Relaxed structures from a DFT study of interstitial O in Al2O3 (R-3c)

They can include metastable forms, forms that only their symmetry keeps from distorting, and reference structures, such as a clean host or a free molecule. Many lattices were held, and may come from another functional. Learned potentials proposed many of the starting structures, and made any amorphous part.

A supercell with the defect (32 Al and 49 O atoms, charge -2), relaxed in r2SCAN:
81
Lattice="4.7596 8.2438 0 9.5191 0 0 4.7596 -2.7479 -8.6642" pbc="T T T"
O 5.374 -1.908 -8.52
Al 11.929 4.081 -8.5
Al 9.457 -0.005 -8.413
Al 16.648 4.129 -8.421
Al 14.337 -0.109 -8.262
O 10.386 -1.376 -7.581
O 7.798 -0.124 -7.559
O 12.576 -0.126 -7.587
O 10.226 1.466 -7.57
O 15.041 1.528 -7.583
O 12.823 2.735 -7.59
O 8.064 2.757 -7.573
O 10.282 3.965 -7.579
O 14.986 4.027 -7.592
O 12.556 5.618 -7.603
O 17.334 5.618 -7.576
Al 9.577 5.601 -6.902
Al 7.17 1.411 -6.663
Al 11.889 1.362 -6.741
Al 14.216 5.496 -6.749
O 5.376 -0.845 -6.645
Al 14.29 2.754 -6.279
Al 11.841 -1.403 -6.241
Al 7.118 -1.287 -6.16
Al 9.548 2.775 -6.244
O 13.389 1.353 -5.45
O 8.782 -1.485 -5.411
O 11.158 0.122 -5.408
O 8.679 1.419 -5.38
O 11.205 2.624 -5.41
O 6.41 2.681 -5.427
O 8.799 4.22 -5.423
O 13.524 4.225 -5.433
O 10.985 5.477 -5.415
O 15.685 5.458 -5.44
O 3.785 -1.594 -5.221
O 6.617 0.251 -5.221
Al 4.83 -0.128 -4.867
Al 7.145 4.128 -4.587
Al 11.895 4.116 -4.57
Al 9.534 0.006 -4.472
Al 11.941 1.349 -4.085
Al 9.499 5.468 -4.132
Al 14.285 5.488 -4.103
Al 7.177 1.396 -3.971
O 3.361 0.004 -3.289
O 7.87 2.913 -3.275
O 12.641 2.862 -3.253
O 15.049 6.933 -3.316
O 10.295 6.97 -3.316
O 8.12 -0.009 -3.211
O 5.531 1.308 -3.181
O 10.296 1.271 -3.182
O 5.666 4.12 -3.249
O 10.446 4.12 -3.249
O 7.87 5.327 -3.224
O 12.642 5.378 -3.244
Al 7.177 6.844 -2.527
Al 4.765 2.751 -2.394
Al 9.499 2.771 -2.367
Al 11.94 6.891 -2.413
Al 4.774 -0.01 -2.027
Al 7.145 4.111 -1.911
Al 11.896 4.123 -1.928
Al 9.589 0.123 -1.633
O 1.858 -0.257 -1.276
O 8.542 1.587 -1.28
O 6.399 -0.128 -1.09
O 4.021 1.479 -1.087
O 6.165 2.782 -1.057
O 10.985 2.763 -1.082
O 4.005 4.012 -1.065
O 8.799 4.018 -1.075
O 6.408 5.557 -1.072
O 11.204 5.613 -1.088
O 8.678 6.819 -1.118
O 13.388 6.885 -1.048
Al 2.358 1.282 -0.338
Al 7.082 1.398 -0.258
Al 9.548 5.464 -0.255
Al 4.77 5.485 -0.219

A supercell with the defect (32 Al and 49 O atoms, charge -2), relaxed in HSE06:
81
Lattice="4.7596 8.2438 0 9.5191 0 0 4.7596 -2.7479 -8.6642" pbc="T T T"
O 5.376 -1.904 -8.521
Al 11.93 4.08 -8.5
Al 9.457 -0.004 -8.411
Al 16.648 4.129 -8.42
Al 14.338 -0.109 -8.259
O 10.387 -1.376 -7.581
O 7.798 -0.124 -7.558
O 12.578 -0.126 -7.586
O 10.226 1.466 -7.57
O 15.041 1.528 -7.583
O 12.823 2.734 -7.589
O 8.064 2.757 -7.573
O 10.282 3.965 -7.579
O 14.986 4.026 -7.592
O 12.556 5.617 -7.604
O 17.336 5.619 -7.576
Al 9.579 5.602 -6.904
Al 14.216 5.496 -6.751
Al 7.17 1.411 -6.663
Al 11.889 1.362 -6.742
O 5.378 -0.848 -6.644
Al 14.29 2.754 -6.278
Al 11.842 -1.403 -6.24
Al 7.119 -1.287 -6.159
Al 9.548 2.775 -6.242
O 13.389 1.353 -5.45
O 8.781 -1.486 -5.413
O 11.159 0.123 -5.409
O 8.677 1.419 -5.38
O 11.206 2.624 -5.41
O 6.409 2.681 -5.427
O 8.799 4.221 -5.423
O 13.524 4.226 -5.433
O 10.986 5.476 -5.415
O 15.685 5.458 -5.441
O 3.786 -1.592 -5.22
O 6.614 0.252 -5.221
Al 4.829 -0.128 -4.869
Al 7.145 4.127 -4.589
Al 11.896 4.116 -4.571
Al 9.533 0.006 -4.472
Al 11.94 1.349 -4.084
Al 9.499 5.468 -4.131
Al 14.285 5.488 -4.103
Al 7.175 1.394 -3.968
O 3.36 0.005 -3.288
O 7.869 2.913 -3.275
O 12.641 2.862 -3.253
O 15.048 6.933 -3.318
O 10.294 6.97 -3.316
O 8.119 -0.01 -3.212
O 5.53 1.308 -3.179
O 10.295 1.27 -3.182
O 5.666 4.12 -3.249
O 10.446 4.12 -3.25
O 7.87 5.328 -3.224
O 12.642 5.378 -3.245
Al 7.175 6.845 -2.53
Al 4.766 2.751 -2.395
Al 9.499 2.771 -2.368
Al 11.94 6.89 -2.415
Al 4.774 -0.01 -2.026
Al 7.146 4.112 -1.909
Al 11.896 4.123 -1.927
Al 9.588 0.123 -1.63
O 1.855 -0.258 -1.277
O 8.543 1.586 -1.281
O 6.399 -0.129 -1.09
O 4.021 1.48 -1.086
O 6.166 2.782 -1.056
O 10.985 2.763 -1.083
O 4.006 4.012 -1.065
O 8.8 4.017 -1.076
O 6.408 5.556 -1.071
O 11.205 5.613 -1.089
O 8.677 6.82 -1.117
O 13.389 6.886 -1.048
Al 2.359 1.283 -0.34
Al 7.082 1.398 -0.259
Al 9.548 5.464 -0.256
Al 4.77 5.485 -0.22

A supercell with the defect (32 Al and 49 O atoms, charge -2), relaxed in PBEsol:
81
Lattice="4.7596 8.2438 0 9.5191 0 0 4.7596 -2.7479 -8.6642" pbc="T T T"
O 5.368 -1.914 -8.521
Al 11.927 4.086 -8.497
Al 9.457 -0.005 -8.413
Al 16.648 4.127 -8.418
Al 14.33 -0.109 -8.27
O 10.386 -1.376 -7.582
O 7.795 -0.127 -7.565
O 12.572 -0.126 -7.588
O 10.225 1.466 -7.571
O 15.04 1.529 -7.583
O 12.823 2.737 -7.59
O 8.064 2.754 -7.573
O 10.282 3.964 -7.579
O 14.985 4.026 -7.59
O 12.553 5.62 -7.598
O 17.33 5.619 -7.575
Al 9.571 5.601 -6.893
Al 7.167 1.405 -6.666
Al 11.889 1.364 -6.745
Al 14.216 5.497 -6.75
O 5.369 -0.838 -6.645
Al 14.289 2.754 -6.275
Al 11.842 -1.399 -6.241
Al 7.115 -1.293 -6.164
Al 9.547 2.775 -6.246
O 8.783 -1.485 -5.411
O 11.157 0.124 -5.409
O 8.676 1.419 -5.379
O 13.385 1.357 -5.448
O 11.204 2.623 -5.41
O 6.411 2.677 -5.423
O 8.8 4.226 -5.43
O 13.525 4.227 -5.431
O 10.983 5.476 -5.416
O 15.683 5.46 -5.438
O 3.783 -1.594 -5.215
O 6.623 0.245 -5.218
Al 4.83 -0.119 -4.849
Al 7.147 4.132 -4.591
Al 11.896 4.115 -4.571
Al 9.532 0.007 -4.479
Al 11.94 1.349 -4.085
Al 9.503 5.469 -4.128
Al 14.284 5.49 -4.099
Al 7.181 1.399 -3.97
O 3.366 0.003 -3.293
O 7.874 2.918 -3.278
O 12.639 2.863 -3.253
O 15.043 6.941 -3.305
O 10.294 6.969 -3.312
O 8.125 -0.007 -3.206
O 5.526 1.301 -3.192
O 10.296 1.271 -3.185
O 5.669 4.12 -3.249
O 10.447 4.12 -3.25
O 7.875 5.323 -3.221
O 12.64 5.377 -3.244
Al 7.181 6.84 -2.528
Al 4.765 2.75 -2.399
Al 9.503 2.769 -2.371
Al 11.939 6.891 -2.413
Al 4.772 -0.011 -2.019
Al 7.147 4.108 -1.907
Al 11.896 4.124 -1.927
Al 9.589 0.114 -1.649
O 1.864 -0.251 -1.279
O 8.54 1.588 -1.287
O 6.398 -0.13 -1.089
O 4.023 1.479 -1.088
O 6.164 2.78 -1.059
O 10.983 2.763 -1.082
O 4.007 4.01 -1.067
O 8.801 4.012 -1.068
O 6.41 5.56 -1.076
O 11.204 5.614 -1.088
O 8.676 6.819 -1.118
O 13.384 6.882 -1.049
Al 2.355 1.288 -0.335
Al 7.082 1.394 -0.258
Al 9.547 5.464 -0.253
Al 4.77 5.485 -0.224

A supercell with the defect (32 Al and 49 O atoms, charge -2), relaxed in RPBE:
81
Lattice="4.7596 8.2438 0 9.5191 0 0 4.7596 -2.7479 -8.6642" pbc="T T T"
O 5.367 -1.918 -8.52
Al 11.927 4.085 -8.498
Al 9.456 -0.005 -8.412
Al 16.648 4.126 -8.418
Al 14.33 -0.108 -8.272
O 10.381 -1.376 -7.582
O 7.796 -0.123 -7.565
O 12.573 -0.122 -7.59
O 10.226 1.462 -7.571
O 15.043 1.528 -7.585
O 12.819 2.737 -7.59
O 8.06 2.754 -7.573
O 10.285 3.965 -7.577
O 14.986 4.031 -7.591
O 12.554 5.617 -7.598
O 17.331 5.614 -7.572
Al 9.571 5.6 -6.892
Al 14.215 5.497 -6.75
Al 7.167 1.406 -6.665
Al 11.889 1.365 -6.745
O 5.368 -0.835 -6.645
Al 14.29 2.754 -6.276
Al 11.841 -1.399 -6.241
Al 7.115 -1.292 -6.165
Al 9.548 2.775 -6.245
O 8.782 -1.481 -5.412
O 11.155 0.12 -5.41
O 8.681 1.419 -5.379
O 13.389 1.358 -5.447
O 11.202 2.627 -5.41
O 6.408 2.68 -5.423
O 8.798 4.224 -5.431
O 13.523 4.224 -5.432
O 10.987 5.476 -5.417
O 15.687 5.46 -5.438
O 3.78 -1.591 -5.212
O 6.624 0.242 -5.214
Al 4.83 -0.118 -4.847
Al 7.147 4.131 -4.592
Al 11.896 4.116 -4.571
Al 9.532 0.006 -4.479
Al 11.94 1.35 -4.086
Al 9.503 5.47 -4.128
Al 14.284 5.49 -4.1
Al 7.182 1.398 -3.968
O 3.364 0.004 -3.294
O 7.876 2.916 -3.279
O 12.641 2.86 -3.253
O 15.045 6.938 -3.304
O 10.297 6.966 -3.312
O 8.124 -0.009 -3.205
O 5.527 1.304 -3.193
O 10.298 1.275 -3.186
O 5.665 4.12 -3.249
O 10.444 4.12 -3.25
O 7.877 5.325 -3.219
O 12.642 5.381 -3.245
Al 7.182 6.841 -2.531
Al 4.765 2.75 -2.398
Al 9.503 2.769 -2.372
Al 11.939 6.89 -2.413
Al 4.772 -0.011 -2.019
Al 7.147 4.108 -1.906
Al 11.896 4.124 -1.927
Al 9.589 0.113 -1.651
O 1.864 -0.248 -1.283
O 8.537 1.585 -1.288
O 6.395 -0.126 -1.089
O 4.021 1.475 -1.087
O 6.167 2.78 -1.059
O 10.987 2.764 -1.081
O 4.004 4.014 -1.067
O 8.799 4.014 -1.067
O 6.407 5.557 -1.075
O 11.202 5.611 -1.089
O 8.681 6.82 -1.117
O 13.389 6.881 -1.051
Al 2.355 1.288 -0.334
Al 7.082 1.394 -0.257
Al 9.547 5.464 -0.253
Al 4.77 5.485 -0.223
